Relaxed structures from a DFT study of interstitial As in Si (Fd-3m)

They can include metastable forms, forms that only their symmetry keeps from distorting, and reference structures, such as a clean host or a free molecule. Many lattices were held, and may come from another functional. Learned potentials proposed many of the starting structures, and made any amorphous part.

A supercell with the defect (1 As and 216 Si atoms, charge +1), relaxed in r2SCAN:
217
Lattice="16.3327 0 0 0 0 16.3327 0 -16.3327 0" pbc="T T T"
Si 3.414 -12.976 0.626
Si 0.674 -10.215 0.635
Si 6.221 -10.242 0.583
Si 3.414 -7.474 0.642
Si 14.245 -7.474 0.626
Si 0.647 -4.667 0.583
Si 0.682 -15.655 0.679
Si 6.131 -15.651 0.687
Si 11.567 -15.655 0.679
Si 8.855 -12.941 0.682
Si 14.289 -12.932 0.677
Si 11.566 -10.207 0.679
Si 8.848 -7.484 0.685
Si 6.123 -4.765 0.683
Si 11.571 -4.758 0.687
Si 3.405 -2.04 0.684
Si 8.849 -2.04 0.684
Si 14.28 -2.033 0.682
Si 2 -11.657 1.941
Si 4.883 -8.879 1.905
Si 15.564 -8.888 1.941
Si 2.009 -6.006 1.905
Si 4.763 -14.29 2.042
Si 10.209 -14.3 2.041
Si 15.642 -14.3 2.037
Si 7.502 -11.575 2.037
Si 12.921 -11.579 2.037
Si 10.209 -8.846 2.042
Si 7.475 -6.131 2.048
Si 12.931 -6.125 2.042
Si 4.757 -3.413 2.048
Si 10.204 -3.404 2.045
Si 15.646 -3.387 2.037
Si 2.042 -0.68 2.042
Si 7.485 -0.685 2.045
Si 12.921 -0.679 2.041
Si 3.529 -10.393 3.126
Si 0.495 -7.36 3.125
Si 3.406 -15.654 3.403
Si 8.842 -15.654 3.404
Si 14.284 -15.658 3.403
Si 0.683 -12.952 3.396
Si 6.117 -12.917 3.403
Si 11.563 -12.937 3.403
Si 8.85 -10.21 3.404
Si 14.269 -10.205 3.395
Si 6.115 -7.516 3.4
Si 11.567 -7.483 3.403
Si 3.373 -4.773 3.4
Si 8.84 -4.766 3.404
Si 14.304 -4.771 3.403
Si 0.678 -2.038 3.404
Si 6.122 -2.048 3.404
Si 11.568 -2.046 3.404
As 2.628 -8.26 3.55
Si 15.641 -11.58 4.727
Si 2.041 -14.3 4.765
Si 7.482 -14.284 4.761
Si 12.927 -14.294 4.762
Si 4.75 -11.553 4.784
Si 10.208 -11.572 4.764
Si 7.495 -8.844 4.764
Si 12.921 -8.847 4.765
Si 4.725 -6.164 4.77
Si 10.208 -6.122 4.763
Si 15.668 -6.139 4.784
Si 2.045 -3.394 4.764
Si 7.482 -3.406 4.767
Si 12.937 -3.406 4.761
Si 4.767 -0.681 4.763
Si 10.207 -0.682 4.762
Si 15.649 -0.681 4.764
Si 2.069 -8.82 5.63
Si 0.678 -15.657 6.127
Si 11.566 -15.655 6.124
Si 6.125 -15.649 6.122
Si 3.387 -12.932 6.131
Si 8.843 -12.929 6.126
Si 14.289 -12.932 6.123
Si 6.126 -10.183 6.136
Si 11.564 -10.211 6.127
Si 8.85 -7.482 6.128
Si 14.289 -7.501 6.131
Si 0.705 -4.763 6.136
Si 6.113 -4.776 6.115
Si 11.572 -4.764 6.122
Si 3.407 -2.039 6.128
Si 8.846 -2.043 6.122
Si 14.293 -2.045 6.126
Si 0.541 -10.347 6.313
Si 3.559 -7.33 6.492
Si 4.765 -14.288 7.486
Si 10.207 -14.292 7.483
Si 15.653 -14.293 7.485
Si 7.481 -11.567 7.487
Si 12.928 -11.568 7.485
Si 10.208 -8.845 7.486
Si 7.492 -6.117 7.485
Si 12.933 -6.124 7.486
Si 4.772 -3.397 7.485
Si 10.213 -3.398 7.482
Si 15.655 -3.407 7.487
Si 2.043 -0.68 7.486
Si 7.49 -0.675 7.482
Si 12.93 -0.682 7.483
Si 2.063 -11.623 7.575
Si 4.868 -8.868 7.641
Si 15.598 -8.826 7.575
Si 2.02 -6.021 7.641
Si 3.403 -15.652 8.846
Si 8.85 -15.653 8.845
Si 14.286 -15.652 8.843
Si 6.125 -12.931 8.85
Si 11.569 -12.935 8.843
Si 8.85 -10.207 8.847
Si 11.569 -7.485 8.846
Si 8.851 -4.756 8.842
Si 14.29 -4.763 8.85
Si 0.681 -2.039 8.847
Si 6.132 -2.037 8.842
Si 11.568 -2.038 8.845
Si 0.669 -12.967 8.893
Si 3.412 -10.216 8.906
Si 14.254 -10.22 8.894
Si 0.673 -7.476 8.906
Si 6.203 -7.463 8.929
Si 3.426 -4.685 8.929
Si 2.051 -14.309 10.228
Si 7.491 -14.293 10.204
Si 12.928 -14.293 10.205
Si 4.778 -11.586 10.238
Si 10.21 -11.572 10.201
Si 15.647 -11.574 10.228
Si 2.045 -8.844 10.242
Si 12.912 -8.837 10.228
Si 4.78 -6.109 10.236
Si 10.211 -6.118 10.201
Si 15.636 -6.11 10.238
Si 7.493 -3.396 10.203
Si 12.928 -3.398 10.204
Si 4.771 -0.677 10.201
Si 10.21 -0.679 10.208
Si 15.649 -0.679 10.2
Si 7.534 -8.851 10.253
Si 2.038 -3.355 10.253
Si 0.675 -15.657 11.568
Si 6.131 -15.657 11.563
Si 11.569 -15.653 11.569
Si 3.406 -12.943 11.585
Si 8.852 -12.934 11.563
Si 14.282 -12.939 11.575
Si 0.677 -10.212 11.585
Si 6.139 -10.209 11.582
Si 11.564 -10.214 11.568
Si 3.412 -7.476 11.584
Si 8.876 -7.476 11.587
Si 14.279 -7.482 11.585
Si 11.565 -4.758 11.563
Si 0.679 -4.749 11.582
Si 6.142 -4.747 11.582
Si 3.412 -2.013 11.587
Si 8.849 -2.039 11.57
Si 14.287 -2.036 11.563
Si 4.773 -14.306 12.93
Si 10.209 -14.292 12.929
Si 15.647 -14.299 12.926
Si 2.044 -11.575 12.934
Si 7.499 -11.575 12.929
Si 12.923 -11.574 12.926
Si 4.775 -8.846 12.932
Si 10.227 -8.844 12.923
Si 15.647 -8.844 12.934
Si 2.043 -6.114 12.932
Si 7.503 -6.114 12.931
Si 12.916 -6.116 12.93
Si 4.775 -3.386 12.931
Si 10.209 -3.4 12.93
Si 15.646 -3.389 12.929
Si 2.044 -0.661 12.923
Si 7.489 -0.68 12.93
Si 12.929 -0.679 12.929
Si 3.41 -15.665 14.286
Si 8.849 -15.653 14.29
Si 14.288 -15.654 14.293
Si 0.677 -12.941 14.281
Si 6.136 -12.945 14.279
Si 11.568 -12.934 14.293
Si 3.411 -10.211 14.285
Si 8.88 -10.214 14.266
Si 14.28 -10.211 14.281
Si 0.677 -7.478 14.285
Si 6.141 -7.48 14.279
Si 11.556 -7.479 14.286
Si 8.853 -4.757 14.301
Si 14.276 -4.752 14.279
Si 3.408 -4.748 14.279
Si 0.675 -2.009 14.266
Si 6.131 -2.036 14.301
Si 11.568 -2.04 14.29
Si 2.039 -14.318 15.623
Si 4.778 -11.583 15.626
Si 15.641 -11.58 15.629
Si 2.048 -8.841 15.632
Si 7.541 -8.835 15.6
Si 12.904 -8.849 15.623
Si 4.777 -6.111 15.627
Si 15.639 -6.111 15.626
Si 2.053 -3.348 15.6
Si 7.491 -14.295 15.654
Si 12.928 -14.294 15.651
Si 10.212 -11.572 15.654
Si 10.21 -6.119 15.662
Si 7.488 -3.4 15.66
Si 12.926 -3.398 15.654
Si 4.769 -0.679 15.661
Si 10.207 -0.681 15.651
Si 15.649 -0.677 15.654
